Relaxed point defects in ZnIn2GeN4 (Pmn21)

Each is one defect in a periodic cell, named by the atoms that it adds and removes. Nearby atoms may have rearranged, and its site needn't be the most stable one. Unless it was free, the lattice is the bulk crystal's, which may come from another functional.

One N vacancy (Ge8In16N31Zn8, charge +3), loosely relaxed in r2SCAN:
63
Lattice="6.7436 5.8126 -5.4572 6.7436 -5.8126 -5.4572 -6.7436 5.8126 -5.4572" pbc="T T T"
Ge 6.735 4.799 -13.646
Zn 3.402 4.922 -13.6
N 5.154 3.983 -13.057
N 8.326 3.959 -13.074
N 3.367 6.744 -12.779
Zn 6.747 0.933 -10.889
Ge 3.405 0.975 -10.928
Ge 10.105 0.98 -10.925
In 1.714 3.942 -10.941
In 5.068 3.931 -10.908
In 8.438 3.925 -10.915
Ge 3.363 6.809 -10.918
In 1.702 9.748 -10.908
N 8.529 1.837 -10.36
N 1.79 1.861 -10.38
N 4.966 1.854 -10.36
N 1.781 7.663 -10.353
N 3.366 -0.737 -10.2
N 10.168 -0.746 -10.212
N 3.369 5.06 -10.211
N 6.716 -0.912 -10.053
N -0.017 4.87 -10.08
N 6.754 4.883 -10.055
N 0.011 10.701 -10.049
In 1.7 1.52 -8.309
Ge -0.379 5.022 -8.316
Zn 3.762 5.073 -8.286
Zn 3.384 -0.959 -8.178
Ge 6.718 -0.962 -8.164
In -1.696 1.846 -8.214
In 5.093 1.874 -8.208
In 8.424 1.874 -8.193
Ge 6.789 4.818 -8.193
In 1.682 7.7 -8.207
In -1.72 7.764 -8.18
N 8.32 -1.861 -7.663
N 5.152 -1.849 -7.626
N -1.629 3.93 -7.597
N 5.218 3.935 -7.612
N 8.343 3.947 -7.61
N -0.029 0.74 -7.471
N 6.748 0.756 -7.478
N -0.005 6.572 -7.476
N 3.407 0.933 -7.317
N -3.358 6.73 -7.334
N 3.356 6.727 -7.339
Zn 6.706 -4.914 -5.467
In 5.005 -1.911 -5.492
Zn 6.754 0.962 -5.471
In 5.085 3.921 -5.462
Zn -0.025 0.907 -5.44
Ge 3.391 0.976 -5.445
In -1.719 3.922 -5.42
In 1.742 3.906 -5.028
N 4.944 -3.97 -4.908
N -1.794 1.846 -4.887
N 1.78 1.818 -4.893
N 4.964 1.846 -4.876
N 3.377 -0.753 -4.754
Zn 3.289 -0.912 -2.735
In 1.657 1.826 -2.681
In -1.66 1.901 -2.731
N -0.02 0.731 -2.023

One N vacancy (Ge8In16N31Zn8, charge -3), loosely relaxed in r2SCAN:
63
Lattice="6.7436 5.8126 -5.4572 6.7436 -5.8126 -5.4572 -6.7436 5.8126 -5.4572" pbc="T T T"
Zn 3.356 4.894 -13.621
Ge 6.79 4.897 -13.65
N 8.324 3.93 -13.1
N 5.2 4.027 -13.066
N 3.386 6.749 -12.782
Zn 0.007 0.924 -10.906
Zn 6.729 0.888 -10.907
Ge 3.355 0.985 -10.922
Ge 10.107 0.956 -10.912
In 1.658 3.931 -10.853
In 5.036 3.924 -10.905
In 8.441 3.921 -10.94
Ge 3.376 6.789 -10.913
In 1.699 9.743 -10.913
N 1.766 1.829 -10.362
N 8.527 1.845 -10.358
N 4.947 1.841 -10.334
N 1.789 7.659 -10.35
N 10.093 -0.751 -10.179
N 3.366 5.061 -10.184
N 6.751 4.884 -10.072
N -0.003 10.693 -10.063
N -0.041 4.896 -10.003
Ge 6.752 -0.995 -8.194
Zn 3.366 -0.944 -8.192
In -1.642 1.892 -8.185
In 5.059 1.863 -8.162
In 8.427 1.881 -8.189
In 1.861 2.192 -8.162
Ge 6.788 4.837 -8.198
In 1.639 7.625 -8.184
In -1.679 7.728 -8.192
Ge -0.069 4.709 -8.063
Zn 3.439 4.696 -8.148
N 5.159 -1.887 -7.629
N 8.326 -1.829 -7.565
N 5.283 3.934 -7.589
N -1.796 3.96 -7.612
N 8.34 3.965 -7.618
N 6.756 0.747 -7.484
N 0.116 0.844 -7.527
N -0.062 6.562 -7.477
N 3.398 0.838 -7.315
N 3.346 6.627 -7.338
N -3.385 6.789 -7.337
In 1.722 3.937 -5.702
In 5.043 -1.875 -5.455
Zn 0.033 0.935 -5.477
Ge 3.361 0.97 -5.465
In -1.687 3.925 -5.457
Zn 6.724 0.899 -5.441
In 5.02 3.941 -5.444
N 4.943 -3.974 -4.905
N -1.784 1.833 -4.884
N 1.794 1.865 -4.885
N 4.942 1.857 -4.894
N 3.348 -0.759 -4.759
N -3.371 5.059 -4.765
N 0.034 4.846 -4.604
Zn 3.314 -0.876 -2.735
In -1.699 1.837 -2.723
In 1.663 1.933 -2.739
N 0.007 0.753 -2.039

One N vacancy (Ge8In16N31Zn8, charge +1), loosely relaxed in r2SCAN:
63
Lattice="6.7436 5.8126 -5.4572 6.7436 -5.8126 -5.4572 -6.7436 5.8126 -5.4572" pbc="T T T"
Ge 6.742 4.785 -13.718
N 5.169 3.995 -13.079
N 8.314 3.994 -13.08
N 3.442 6.758 -12.8
Zn 6.74 0.921 -10.901
Ge 3.367 0.977 -10.906
Ge 10.115 0.977 -10.907
In 1.691 3.926 -10.889
In 5.037 3.923 -10.907
In 8.445 3.923 -10.907
Ge 3.383 6.784 -10.924
In 1.716 9.738 -10.945
N 1.805 7.663 -10.362
N 1.771 1.832 -10.343
N 4.946 1.849 -10.348
N 8.535 1.849 -10.349
N 3.372 5.06 -10.219
N -0.003 4.897 -10.059
N 6.741 4.876 -10.073
N -0.003 10.672 -10.107
Ge 6.741 -0.973 -8.181
Zn 3.383 -0.908 -8.188
Zn 10.101 -0.908 -8.188
In -1.548 1.829 -8.169
In 1.543 1.828 -8.169
In 5.035 1.872 -8.187
In 8.447 1.872 -8.188
Ge -0.002 4.845 -8.193
Ge 6.741 4.818 -8.19
Zn -3.367 4.887 -8.184
Zn 3.362 4.885 -8.185
In -1.677 7.692 -8.199
In 1.674 7.692 -8.2
N 5.156 -1.836 -7.603
N 8.327 -1.835 -7.602
N -1.569 3.947 -7.628
N 1.564 3.946 -7.629
N 5.152 3.959 -7.64
N 8.331 3.959 -7.64
N 6.741 0.769 -7.496
N -0.002 6.58 -7.486
N 3.296 0.946 -7.342
N -3.359 6.742 -7.326
N 3.355 6.741 -7.326
Zn 6.74 -4.899 -5.496
Zn 6.741 0.92 -5.462
Ge 3.356 0.972 -5.466
In -1.697 3.949 -5.464
In 1.691 3.949 -5.464
In 5.022 3.925 -5.488
In 5.048 -1.886 -5.432
Zn -0.003 0.979 -5.144
N 4.966 -3.98 -4.885
N -1.784 1.858 -4.886
N 1.778 1.857 -4.886
N 4.933 1.851 -4.904
N 3.366 -0.753 -4.761
N -3.373 5.055 -4.762
N 3.368 5.055 -4.761
N -0.002 4.881 -4.595
In -1.697 1.899 -2.696
In 1.692 1.9 -2.697
N -0.002 0.753 -2.069

One N vacancy (Ge8In16N31Zn8, charge -1), loosely relaxed in r2SCAN:
63
Lattice="6.7436 5.8126 -5.4572 6.7436 -5.8126 -5.4572 -6.7436 5.8126 -5.4572" pbc="T T T"
Ge 6.743 4.832 -13.633
Zn 3.373 4.896 -13.632
N 5.159 3.971 -13.064
N 8.329 3.971 -13.066
N 3.366 6.742 -12.778
Zn 0 0.917 -10.891
Zn 6.744 0.927 -10.889
Ge 3.344 1 -10.915
Ge 10.143 0.999 -10.915
In 4.993 3.939 -10.904
In 8.492 3.939 -10.905
In 1.461 3.984 -10.917
Ge 3.341 6.766 -10.913
In 1.7 9.748 -10.919
N 4.936 1.855 -10.355
N 8.551 1.856 -10.355
N 1.77 1.879 -10.335
N 1.751 7.641 -10.335
N 3.346 -0.735 -10.211
N 10.143 -0.734 -10.207
N 3.255 5.02 -10.227
N 6.743 4.857 -10.07
N 0 10.677 -10.05
Ge 6.743 -0.999 -8.21
Zn 3.37 -0.916 -8.18
In -1.677 1.899 -8.168
In 1.679 1.897 -8.166
In 5.056 1.879 -8.205
In 8.431 1.879 -8.206
Ge 0.01 4.843 -8.205
Ge 6.745 4.824 -8.194
Zn -3.339 4.879 -8.171
Zn 3.343 4.879 -8.17
In 1.671 7.696 -8.151
In -1.669 7.696 -8.149
N 5.142 -1.853 -7.679
N 8.343 -1.851 -7.67
N -1.585 3.961 -7.567
N 1.597 3.957 -7.559
N 5.162 3.959 -7.624
N 8.329 3.959 -7.626
N 0 0.752 -7.487
N 6.744 0.751 -7.515
N 0.002 6.59 -7.448
N 3.379 0.927 -7.32
N -3.378 6.738 -7.327
N 3.379 6.738 -7.327
In 5.276 -1.831 -5.471
Zn 0 0.907 -5.452
Ge 3.402 0.952 -5.454
Zn 6.743 1.025 -5.531
In 5.043 3.935 -5.46
In -1.711 3.921 -5.423
In 1.715 3.919 -5.418
N 4.973 -3.933 -4.88
N -1.816 1.808 -4.882
N 1.816 1.806 -4.878
N 4.992 1.827 -4.876
N 3.487 -0.794 -4.771
N 0.001 4.885 -4.614
In -1.67 1.874 -2.72
In 1.67 1.875 -2.716
N 0 0.733 -2.018

One N vacancy (Ge8In16N31Zn8, charge +2, atomic moments summing to 0.6 μB), loosely relaxed in r2SCAN:
63
Lattice="6.7436 5.8126 -5.4572 6.7436 -5.8126 -5.4572 -6.7436 5.8126 -5.4572" pbc="T T T"
Ge 6.758 4.829 -13.651
N 5.171 3.974 -13.084
N 8.328 3.956 -13.071
N 3.362 6.718 -12.785
Zn -0.004 0.912 -10.904
Zn 6.742 0.919 -10.885
Ge 3.375 0.983 -10.9
Ge 10.105 0.971 -10.925
In 1.706 3.933 -10.927
In 5.063 3.922 -10.929
In 8.439 3.921 -10.911
Ge 3.364 6.795 -10.92
In 1.697 9.742 -10.91
N 4.96 1.849 -10.353
N 8.531 1.836 -10.356
N 1.783 7.655 -10.354
N 1.788 1.871 -10.317
N 3.358 -0.743 -10.204
N 3.375 5.052 -10.209
N -0.012 4.865 -10.055
N 6.747 4.874 -10.053
N 0.007 10.699 -10.056
Zn 3.726 5.045 -8.27
Ge 6.746 -0.981 -8.184
Zn 3.357 -0.918 -8.182
Zn 10.113 -0.926 -8.185
In -1.701 1.844 -8.199
In 1.67 1.823 -8.173
In 5.085 1.871 -8.198
In 8.422 1.87 -8.189
Ge 6.788 4.828 -8.187
Ge -0.222 4.897 -8.236
In -1.695 7.717 -8.172
In 1.675 7.693 -8.201
N 8.324 -1.855 -7.621
N 5.155 -1.836 -7.623
N -1.653 3.935 -7.6
N 5.222 3.938 -7.597
N 8.346 3.948 -7.614
N 6.747 0.745 -7.487
N -0.015 0.757 -7.476
N 0.008 6.542 -7.469
N 3.379 0.95 -7.323
N -3.375 6.748 -7.317
N 3.365 6.733 -7.342
In 5.019 -1.908 -5.474
Zn 6.751 0.936 -5.462
Ge 3.388 0.97 -5.452
Zn -0.026 0.898 -5.443
In -1.729 3.922 -5.42
In 1.694 3.899 -5.363
In 5.07 3.914 -5.438
N 4.942 -3.979 -4.9
N -1.8 1.841 -4.885
N 1.783 1.825 -4.904
N 4.964 1.833 -4.873
N 3.375 -0.756 -4.754
N 3.368 5.038 -4.79
N -0.011 4.869 -4.61
Zn 3.311 -0.898 -2.727
In -1.654 1.909 -2.724
In 1.669 1.876 -2.72
N 0.003 0.748 -2.026

One Zn vacancy (Ge8In16N32Zn7, charge -2), loosely relaxed in r2SCAN:
63
Lattice="6.7436 5.8126 -5.4572 6.7436 -5.8126 -5.4572 -6.7436 5.8126 -5.4572" pbc="T T T"
Ge 6.744 4.798 -13.626
Zn 3.372 4.897 -13.638
N 5.14 3.956 -13.037
N 8.347 3.956 -13.037
N 3.385 6.748 -12.784
Zn 6.743 0.895 -10.931
Ge 3.433 1.002 -10.906
Ge 10.053 1.003 -10.906
In 1.699 3.932 -10.915
In 5.027 3.909 -10.886
In 8.459 3.91 -10.886
Zn 0 6.752 -10.909
Ge 3.384 6.807 -10.916
In 1.673 9.833 -10.932
N 1.803 7.696 -10.381
N 5.039 1.826 -10.339
N 8.447 1.827 -10.339
N 1.998 1.958 -10.312
N 3.369 5.083 -10.211
N 0 4.892 -10.061
N 6.743 4.852 -10.094
N -0.001 10.547 -9.979
In -1.654 1.846 -8.254
In 1.653 1.846 -8.252
Ge 6.743 -0.991 -8.195
Zn 3.371 -0.916 -8.181
In 5.063 1.877 -8.175
In 8.424 1.877 -8.175
Ge 0 4.825 -8.189
Ge 6.743 4.848 -8.218
Zn -3.352 4.892 -8.18
Zn 3.351 4.892 -8.18
In -1.674 7.714 -8.223
In 1.673 7.715 -8.222
N 5.16 -1.848 -7.623
N 8.326 -1.848 -7.623
N -1.568 3.941 -7.616
N 1.568 3.941 -7.615
N 5.157 3.961 -7.642
N 8.33 3.961 -7.641
N 0 0.735 -7.47
N 6.743 0.741 -7.486
N 0 6.569 -7.518
N 3.359 0.934 -7.327
N -3.33 6.738 -7.327
N 3.33 6.738 -7.326
In 5.045 -1.88 -5.458
Ge 3.359 0.995 -5.459
In -1.699 3.901 -5.453
In 1.698 3.902 -5.453
In 5.07 4.02 -5.475
Zn -0.001 0.912 -5.432
N 4.746 -3.854 -4.856
N -1.789 1.846 -4.854
N 1.788 1.846 -4.856
N 4.94 1.884 -4.924
N 3.374 -0.729 -4.753
N -3.345 5.067 -4.761
N 3.345 5.068 -4.761
N -0.001 4.856 -4.608
In 1.657 1.847 -2.651
In -1.657 1.848 -2.649
N 0 0.727 -2.098

One Zn vacancy (Ge8In16N32Zn7, charge -1, atomic moments summing to 0.7 μB), loosely relaxed in r2SCAN:
63
Lattice="6.7436 5.8126 -5.4572 6.7436 -5.8126 -5.4572 -6.7436 5.8126 -5.4572" pbc="T T T"
Ge 6.743 4.794 -13.633
Zn 3.375 4.891 -13.641
N 5.141 3.957 -13.039
N 8.345 3.957 -13.039
N 3.378 6.74 -12.787
Zn 6.743 0.886 -10.934
Ge 3.458 0.967 -10.929
Ge 10.028 0.967 -10.929
In 5.039 3.924 -10.892
In 8.448 3.924 -10.892
In 1.699 3.964 -10.934
Zn 0 6.753 -10.908
Ge 3.38 6.805 -10.917
In 1.664 9.822 -10.932
N 1.801 7.69 -10.382
N 5.03 1.838 -10.333
N 8.455 1.838 -10.333
N 2.067 1.993 -10.279
N 3.372 5.078 -10.21
N 0 4.887 -10.061
N 6.743 4.862 -10.082
N 0 10.571 -9.987
Ge 6.744 -0.994 -8.201
Zn 3.369 -0.921 -8.184
In -1.657 1.845 -8.213
In 1.656 1.845 -8.213
In 5.07 1.88 -8.161
In 8.416 1.88 -8.161
Ge 0 4.824 -8.186
Zn -3.353 4.888 -8.181
Zn 3.353 4.888 -8.181
Ge 6.743 4.854 -8.206
In -1.67 7.717 -8.227
In 1.669 7.718 -8.227
N 5.16 -1.854 -7.63
N 8.327 -1.854 -7.63
N -1.571 3.941 -7.619
N 1.571 3.941 -7.618
N 5.157 3.963 -7.642
N 8.33 3.963 -7.642
N 0 0.733 -7.474
N 6.743 0.734 -7.486
N -0.001 6.566 -7.512
N 3.365 0.928 -7.329
N -3.333 6.738 -7.336
N 3.332 6.739 -7.336
In 5.044 -1.849 -5.476
Ge 3.363 0.992 -5.459
In -1.698 3.894 -5.453
In 1.697 3.894 -5.453
In 5.079 4.009 -5.475
Zn 0 0.911 -5.432
N -1.788 1.838 -4.864
N 1.787 1.838 -4.864
N 4.942 1.877 -4.925
N 4.674 -3.819 -4.822
N 3.371 -0.735 -4.753
N -3.349 5.057 -4.764
N 3.348 5.057 -4.764
N 0 4.86 -4.614
In -1.654 1.845 -2.668
In 1.654 1.845 -2.669
N 0 0.735 -2.065

One Ge vacancy (Ge7In16N32Zn8, charge -4), loosely relaxed in r2SCAN:
63
Lattice="6.7436 5.8126 -5.4572 6.7436 -5.8126 -5.4572 -6.7436 5.8126 -5.4572" pbc="T T T"
Ge 6.745 4.796 -13.66
N 5.148 3.928 -13.133
N 8.342 3.929 -13.133
N 3.369 6.666 -12.778
In 5.045 3.907 -10.979
In 8.445 3.907 -10.979
Ge 3.35 0.994 -10.912
Ge 10.139 0.994 -10.913
Ge 3.41 6.792 -10.92
In 1.738 9.754 -10.889
Zn 6.745 0.964 -10.829
In 1.641 3.986 -10.748
N 1.761 1.834 -10.354
N 1.832 7.677 -10.365
N 4.888 1.885 -10.286
N 8.602 1.886 -10.287
N 3.401 -0.733 -10.206
N 10.088 -0.733 -10.205
N 3.436 5.069 -10.217
N 6.745 4.848 -10.077
N 0.002 5.011 -10.12
N 0.001 10.684 -10.075
N 6.745 -0.936 -10.029
Zn 3.405 -0.961 -8.181
Ge 6.745 -0.978 -8.152
Zn 10.086 -0.961 -8.18
In -1.675 1.879 -8.171
In 1.677 1.879 -8.17
Ge 6.745 4.837 -8.196
Zn 3.444 4.89 -8.178
In -1.598 7.538 -8.197
In 1.601 7.538 -8.197
In 5.015 1.914 -8.145
In 8.475 1.914 -8.146
N 5.169 -1.84 -7.558
N 8.321 -1.84 -7.558
N 6.745 0.809 -7.568
N -1.916 3.836 -7.637
N 1.92 3.835 -7.636
N 5.212 3.977 -7.583
N 8.278 3.977 -7.583
N 0.001 0.711 -7.484
N 3.377 0.853 -7.321
N 0.002 6.684 -7.285
N -3.401 6.768 -7.325
N 3.404 6.768 -7.325
In -1.652 3.988 -5.607
In 1.654 3.989 -5.607
Zn 6.745 -4.888 -5.476
Zn 6.746 0.914 -5.516
Ge 3.336 0.979 -5.463
Zn 0.001 0.917 -5.44
In 5.007 3.941 -5.432
In 5.106 -1.826 -5.291
N 4.985 -3.979 -4.897
N -1.765 1.872 -4.883
N 1.768 1.872 -4.884
N 4.914 1.865 -4.908
N 3.31 -0.744 -4.759
Zn 3.303 -0.923 -2.72
In -1.677 1.936 -2.727
In 1.681 1.936 -2.727
N 0.002 0.767 -2.067

One Ge vacancy (Ge7In16N32Zn8, charge -3, atomic moments summing to 0.7 μB), loosely relaxed in r2SCAN:
63
Lattice="6.7436 5.8126 -5.4572 6.7436 -5.8126 -5.4572 -6.7436 5.8126 -5.4572" pbc="T T T"
Ge 6.745 4.798 -13.663
N 5.161 3.912 -13.117
N 8.329 3.911 -13.117
N 3.385 6.672 -12.792
In 5.039 3.912 -10.958
In 8.45 3.912 -10.958
Zn 0.002 0.925 -10.912
Ge 3.352 0.989 -10.906
Ge 10.138 0.989 -10.905
Ge 3.42 6.788 -10.934
In 1.739 9.761 -10.918
Zn 6.745 0.903 -10.796
In 1.636 3.991 -10.766
N 1.771 1.845 -10.35
N 1.837 7.678 -10.383
N 4.925 1.863 -10.317
N 8.565 1.863 -10.317
N 3.387 -0.732 -10.192
N 10.101 -0.733 -10.193
N 3.421 5.068 -10.219
N 6.745 4.847 -10.084
N 0.001 5.03 -10.119
N 0.001 10.671 -10.078
Zn 3.399 -0.96 -8.173
Ge 6.745 -0.983 -8.153
Zn 10.089 -0.962 -8.173
In -1.662 1.916 -8.164
In 1.666 1.914 -8.165
In 5.016 1.9 -8.157
In 8.476 1.901 -8.157
Ge 6.744 4.832 -8.207
Zn 3.427 4.878 -8.176
In -1.69 7.589 -8.244
In 1.694 7.589 -8.245
N 5.167 -1.845 -7.571
N 8.323 -1.846 -7.57
N 6.746 0.801 -7.573
N -1.894 3.87 -7.587
N 1.896 3.871 -7.591
N 5.206 3.968 -7.609
N 8.284 3.969 -7.609
N 0.002 0.711 -7.493
N 3.363 0.861 -7.333
N -3.404 6.755 -7.32
N 0.003 6.843 -7.289
N 3.407 6.756 -7.319
In -1.677 3.95 -5.551
In 1.676 3.953 -5.554
Zn 6.746 0.92 -5.527
Ge 3.327 0.975 -5.475
In 5.007 3.949 -5.461
Zn 0.002 0.91 -5.448
In 5.109 -1.822 -5.311
N 4.976 -3.968 -4.893
N -1.761 1.847 -4.867
N 1.764 1.848 -4.869
N 4.911 1.866 -4.926
N 3.326 -0.745 -4.76
N 0 4.854 -4.573
Zn 3.32 -0.935 -2.718
In -1.659 1.918 -2.714
In 1.663 1.918 -2.715
N 0.002 0.749 -2.041

One In vacancy (Ge8In15N32Zn8, charge -3), loosely relaxed in r2SCAN:
63
Lattice="6.7436 5.8126 -5.4572 6.7436 -5.8126 -5.4572 -6.7436 5.8126 -5.4572" pbc="T T T"
Ge 6.731 4.864 -13.613
N 5.126 3.937 -13.09
N 8.301 3.92 -13.093
N 3.403 6.798 -12.812
Zn 0.008 0.915 -10.869
Zn 6.731 0.909 -10.897
Ge 3.348 0.985 -10.94
Ge 10.118 0.978 -10.904
In 5.043 3.928 -10.933
In 8.444 3.93 -10.939
Ge 3.393 6.807 -10.943
In 1.686 9.757 -10.893
In 1.702 3.907 -10.763
N 1.751 1.843 -10.722
N 1.795 7.66 -10.363
N 4.934 1.849 -10.338
N 8.532 1.851 -10.346
N 3.401 5.09 -10.215
N 6.746 4.846 -10.055
N -0.023 4.92 -10.048
N -0.021 10.677 -10.043
Ge 6.764 -0.963 -8.191
Zn 10.099 -0.896 -8.179
Zn 3.281 -0.824 -8.173
In -1.513 1.872 -8.158
In 4.922 1.877 -8.162
In 8.419 1.89 -8.185
Ge 0.033 4.847 -8.161
Ge 6.732 4.82 -8.189
Zn -3.353 4.854 -8.191
Zn 3.356 4.901 -8.162
In -1.683 7.689 -8.213
In 1.673 7.666 -8.193
N 1.609 4.069 -7.661
N 5.181 -1.843 -7.632
N 8.332 -1.776 -7.551
N -1.559 3.961 -7.608
N 5.154 3.965 -7.611
N 8.315 3.961 -7.599
N 6.717 0.792 -7.533
N -0.019 6.605 -7.476
N -0.005 0.687 -7.407
N -3.308 6.668 -7.362
N 3.345 0.897 -7.278
N 3.393 6.788 -7.318
In 1.69 3.833 -5.568
In 5.052 -1.875 -5.471
Zn 0.086 0.917 -5.463
Zn 6.725 0.92 -5.494
Ge 3.352 0.966 -5.472
In -1.692 3.946 -5.449
In 5.027 3.93 -5.447
N 4.951 -3.958 -4.873
N 4.959 1.85 -4.898
N -1.787 1.867 -4.888
N 1.815 1.839 -4.755
N 3.339 5.049 -4.772
N -3.375 5.061 -4.756
N 3.367 -0.786 -4.746
N 0.031 4.862 -4.611
In -1.655 1.895 -2.738
In 1.694 1.913 -2.544
N -0.029 0.728 -2.039

One In vacancy (Ge8In15N32Zn8, charge -2, atomic moments summing to 0.7 μB), loosely relaxed in r2SCAN:
63
Lattice="6.7436 5.8126 -5.4572 6.7436 -5.8126 -5.4572 -6.7436 5.8126 -5.4572" pbc="T T T"
Ge 6.758 4.818 -13.633
N 8.321 3.913 -13.09
N 5.141 3.964 -13.085
N 3.424 6.793 -12.815
Zn 0.008 0.913 -10.881
Zn 6.733 0.915 -10.899
Ge 3.344 0.986 -10.945
Ge 10.119 0.977 -10.903
In 5.037 3.925 -10.922
In 8.444 3.915 -10.93
Ge 3.396 6.803 -10.941
In 1.695 9.755 -10.91
In 1.699 3.907 -10.764
N 1.748 1.84 -10.707
N 1.799 7.661 -10.371
N 4.929 1.848 -10.341
N 8.535 1.845 -10.338
N 3.398 5.089 -10.215
N 6.746 4.848 -10.063
N -0.021 4.924 -10.047
N -0.012 10.674 -10.048
Ge 6.754 -0.958 -8.191
Zn 3.307 -0.877 -8.187
Zn 10.093 -0.896 -8.183
In -1.52 1.898 -8.172
In 4.919 1.894 -8.179
In 8.417 1.886 -8.179
Ge 6.733 4.821 -8.196
Zn -3.352 4.864 -8.19
Ge 0.038 4.852 -8.163
Zn 3.349 4.9 -8.162
In -1.676 7.698 -8.216
In 1.682 7.655 -8.2
N 1.606 4.054 -7.656
N 5.169 -1.837 -7.628
N 8.325 -1.769 -7.551
N -1.557 3.969 -7.612
N 5.153 3.964 -7.617
N 8.319 3.963 -7.611
N 6.691 0.799 -7.526
N -0.017 6.611 -7.479
N -0.007 0.665 -7.38
N -3.307 6.685 -7.37
N 3.337 0.858 -7.27
N 3.396 6.784 -7.315
In 1.685 3.862 -5.558
In 5.06 -1.878 -5.462
Zn 6.727 0.922 -5.486
In 5.027 3.94 -5.457
In -1.69 3.95 -5.454
Zn 0.075 0.926 -5.416
Ge 3.328 0.971 -5.43
N 4.958 -3.962 -4.873
N -1.778 1.864 -4.896
N 4.943 1.853 -4.914
N 3.367 -0.784 -4.753
N 1.798 1.851 -4.761
N 3.345 5.05 -4.768
N -3.374 5.062 -4.761
N 0.023 4.871 -4.607
In -1.66 1.893 -2.738
In 1.687 1.92 -2.537
N -0.03 0.728 -2.046

One interstitial N atom (Ge8In16N33Zn8, charge +1, atomic moments summing to 1.5 μB), loosely relaxed in r2SCAN:
65
Lattice="6.7436 5.8126 -5.4572 6.7436 -5.8126 -5.4572 -6.7436 5.8126 -5.4572" pbc="T T T"
Ge 6.736 4.838 -13.653
N 5.117 3.991 -13.132
N 8.287 3.95 -13.05
N 3.341 6.744 -12.771
Zn 7.036 0.784 -10.987
In 5.084 4.268 -11.028
Ge 3.073 0.852 -10.912
Ge 10.14 0.978 -10.916
In 1.676 3.91 -10.904
In 8.411 3.929 -10.89
Zn -0.014 6.686 -10.856
Ge 3.325 6.811 -10.907
In 1.619 9.673 -10.919
N 5.557 2.129 -10.667
N 1.624 1.827 -10.318
N 8.591 1.856 -10.336
N 1.744 7.632 -10.327
N 10.076 -0.746 -10.209
N 3.336 5.067 -10.201
N -0.022 4.843 -10.056
N -0.021 10.688 -10.053
N 4.498 1.794 -10.009
N 6.771 4.96 -10.021
Ge 6.71 -0.986 -8.177
Zn 10.048 -0.902 -8.192
In -1.7 1.877 -8.162
In 8.396 1.877 -8.19
Ge -0.018 4.801 -8.195
Ge 6.719 4.843 -8.157
Zn -3.398 4.875 -8.157
Zn 3.353 4.882 -8.16
In 1.675 7.695 -8.175
Zn 3.333 -0.937 -8.148
In 1.636 1.866 -8.148
In -1.684 7.682 -8.112
In 5.038 1.888 -7.866
N 5.128 -1.847 -7.615
N 8.295 -1.846 -7.605
N 1.566 3.946 -7.611
N -1.605 3.962 -7.605
N 5.139 3.983 -7.566
N 8.293 3.953 -7.613
N -0.035 0.74 -7.453
N 6.741 0.738 -7.46
N 0.012 6.531 -7.514
N 3.301 0.891 -7.258
N -3.414 6.739 -7.278
N 3.365 6.736 -7.326
In -1.735 3.945 -5.451
In 1.686 3.909 -5.451
Zn 6.64 -4.906 -5.444
In 5.016 -1.891 -5.448
Ge 3.326 0.949 -5.39
Zn 0.007 0.987 -5.424
In 5.007 3.932 -5.378
N 4.942 -3.962 -4.865
N 4.924 1.827 -4.854
N -1.827 1.858 -4.887
N 1.77 1.859 -4.846
N 3.345 -0.778 -4.713
N -3.463 4.988 -4.734
N -0.024 4.871 -4.595
In -1.694 1.882 -2.728
In 1.634 1.89 -2.702
N -0.029 0.757 -2.006

One interstitial N atom (Ge8In16N33Zn8, charge +3), loosely relaxed in r2SCAN:
65
Lattice="6.7436 5.8126 -5.4572 6.7436 -5.8126 -5.4572 -6.7436 5.8126 -5.4572" pbc="T T T"
N 6.738 4.901 -15.51
Ge 6.761 4.833 -13.658
N 5.128 3.962 -13.137
N 8.303 3.952 -13.057
N 3.346 6.734 -12.754
In 5.06 4.503 -11.112
Ge 2.91 0.748 -11.029
Zn 7.179 0.684 -11.03
Ge 10.147 0.984 -10.913
In 1.662 3.943 -10.92
In 8.414 3.923 -10.903
Ge 3.298 6.84 -10.893
In 1.6 9.659 -10.92
Zn 0.012 6.668 -10.832
N 5.621 2.138 -10.641
N 1.673 1.855 -10.315
N 8.584 1.858 -10.329
N 1.727 7.648 -10.302
N 10.054 -0.735 -10.194
N 3.305 5.089 -10.183
N 4.705 1.825 -10.04
N -0.031 4.844 -10.041
N 6.758 4.913 -10.018
Ge 6.702 -0.992 -8.178
Zn 10.012 -0.897 -8.195
In -1.704 1.87 -8.162
In 8.411 1.875 -8.185
Ge -0.033 4.785 -8.185
Zn 3.337 4.881 -8.151
In -1.69 7.67 -8.173
In 1.669 7.697 -8.156
Zn 3.342 -0.94 -8.141
In 1.628 1.865 -8.138
Ge 6.714 4.832 -8.148
N 5.123 -1.848 -7.625
N 8.286 -1.85 -7.612
In 5.081 1.898 -7.602
N 1.558 3.941 -7.61
N -1.618 3.951 -7.604
N 5.124 3.991 -7.553
N 8.292 3.951 -7.607
N -0.017 6.532 -7.494
N -0.044 0.724 -7.444
N 6.773 0.724 -7.447
N 3.297 0.889 -7.274
N -3.425 6.735 -7.324
N 3.351 6.73 -7.316
Zn 6.617 -4.895 -5.455
In 5.019 -1.89 -5.456
In -1.723 3.924 -5.459
In 1.691 3.889 -5.453
Ge 3.297 0.93 -5.393
Zn 0.009 0.999 -5.418
In 4.999 3.991 -5.347
N 4.944 -3.956 -4.863
N -1.834 1.847 -4.878
N 1.753 1.846 -4.856
N 4.91 1.841 -4.91
N 3.342 -0.79 -4.724
N -3.44 5.01 -4.737
N -0.028 4.866 -4.597
Zn 3.351 -0.976 -2.726
In -1.709 1.877 -2.717
In 1.602 1.903 -2.724
N -0.032 0.749 -2.009
